Relaxed surfaces of PdZnGe2Mg2 (P-4m2)

Miller indices refer to the conventional cell with roughly a = 4.0 Å, c = 6.4 Å. A slab's termination, or an adsorbate's site, needn't be the most stable one. Unless it was free, the lattice is the bulk crystal's, which may come from another functional.

A (001) slab (4 Ge, 4 Mg, 2 Pd and 2 Zn atoms), relaxed in r2SCAN:
12
Lattice="4.009 0 0 0 4.009 0 0 0 25.0766" pbc="T T F"
Mg 0 2.005 7.242
Ge 2.005 0 7.449
Pd 0 0 9.288
Zn 2.005 2.005 9.279
Ge 0 2.005 10.969
Mg 2.005 0 11.387
Mg 0 2.005 13.69
Ge 2.005 0 14.108
Pd 0 0 15.789
Zn 2.005 2.005 15.797
Ge 0 2.005 17.627
Mg 2.005 0 17.834

A (111) slab (10 Ge, 10 Mg, 5 Pd and 5 Zn atoms), relaxed in r2SCAN:
30
Lattice="5.6696 0 0 2.8348 7.0992 0 0 0 25.9782" pbc="T T F"
Ge 1.417 0.903 7.138
Mg 4.244 1.344 7.446
Zn 2.869 6.003 7.772
Pd 5.686 6.09 7.971
Mg 1.393 3.481 8.168
Ge 4.225 3.937 8.279
Ge 7.131 6.92 9.839
Mg 1.428 0.294 9.972
Zn 5.641 4.825 10.364
Pd 2.855 4.85 10.455
Mg 4.236 2.371 10.787
Ge 1.41 2.775 10.988
Ge 4.262 5.821 12.382
Mg 7.077 6.173 12.601
Zn 2.842 3.703 12.989
Pd 5.637 3.703 12.989
Mg 1.408 1.233 13.377
Ge 4.262 1.586 13.596
Ge 7.08 4.631 14.991
Mg 4.236 5.035 15.191
Pd 2.855 2.556 15.523
Zn 5.641 2.581 15.614
Mg 4.262 0.013 16.007
Ge 1.462 0.487 16.139
Ge 4.225 3.469 17.7
Mg 7.063 3.925 17.81
Pd 5.686 1.317 18.007
Zn 2.869 1.404 18.206
Mg 4.244 6.063 18.532
Ge 7.086 6.503 18.84

A (101) slab (10 Ge, 10 Mg, 5 Pd and 5 Zn atoms), relaxed in r2SCAN with the first 14 atoms held:
30
Lattice="4.009 0 0 0 7.6442 0 0 0 30.8661" pbc="T T F"
Ge 0 0.963 11.995
Ge 2.005 4.864 12.044
Zn 2.005 2.388 12.873
Mg 2.005 7.172 13.466
Mg 0 4.196 13.987
Pd 0 1.337 14.58
Ge 0 6.504 15.409
Ge 2.005 2.762 15.458
Zn 2.005 0.285 16.286
Mg 2.005 5.07 16.879
Mg 0 2.094 17.4
Pd 0 6.878 17.993
Ge 0 4.402 18.822
Ge 2.005 0.659 18.871
Mg 0 0.615 7.448
Pd 0 5.52 8.078
Ge 0 3.026 8.507
Ge 2.005 6.896 8.515
Zn 2.005 4.35 9.386
Mg 2.005 1.564 10.046
Mg 0 6.301 10.612
Pd 0 3.439 11.151
Zn 2.005 5.851 19.767
Mg 2.005 2.96 20.248
Mg 0 0.014 20.871
Pd 0 4.831 21.342
Ge 0 2.423 22.377
Ge 2.005 6.178 22.426
Zn 2.005 3.823 22.969
Mg 2.005 0.985 23.313

A (100) slab (16 Ge, 16 Mg, 8 Pd and 8 Zn atoms), relaxed in r2SCAN:
48
Lattice="4.009 0 0 0 13.0172 0 0 0 30.3561" pbc="T T F"
Ge 0 11.36 7.158
Zn 2.005 12.828 7.437
Mg 0 8.733 7.54
Ge 2.005 1.778 8.999
Ge 2.005 7.894 9.005
Pd 0 0.063 9.16
Mg 2.005 10.702 9.247
Mg 2.005 4.47 9.298
Pd 0 6.506 9.449
Zn 2.005 0.081 11.067
Mg 0 2.116 11.083
Ge 0 11.392 11.094
Mg 0 8.668 11.157
Ge 0 4.771 11.255
Zn 2.005 6.508 11.3
Ge 2.005 1.653 13.137
Mg 2.005 10.958 13.135
Pd 0 13.002 13.131
Mg 2.005 4.358 13.223
Pd 0 6.567 13.17
Ge 2.005 8.258 13.221
Mg 0 2.147 15.134
Zn 2.005 0.025 15.186
Ge 0 4.87 15.195
Zn 2.005 6.534 15.171
Mg 0 8.656 15.222
Ge 0 11.378 15.161
Ge 2.005 1.75 17.135
Mg 2.005 10.867 17.133
Pd 0 0.059 17.186
Mg 2.005 4.449 17.221
Pd 0 6.493 17.225
Ge 2.005 8.162 17.219
Zn 2.005 0 19.056
Ge 0 11.28 19.101
Mg 0 2.159 19.199
Ge 0 4.883 19.262
Zn 2.005 6.589 19.289
Mg 0 8.625 19.273
Pd 0 13.015 20.907
Mg 2.005 4.193 21.109
Mg 2.005 10.979 21.058
Pd 0 6.572 21.196
Ge 2.005 1.386 21.351
Ge 2.005 8.286 21.357
Mg 0 2.224 22.816
Zn 2.005 6.319 22.919
Ge 0 4.852 23.198
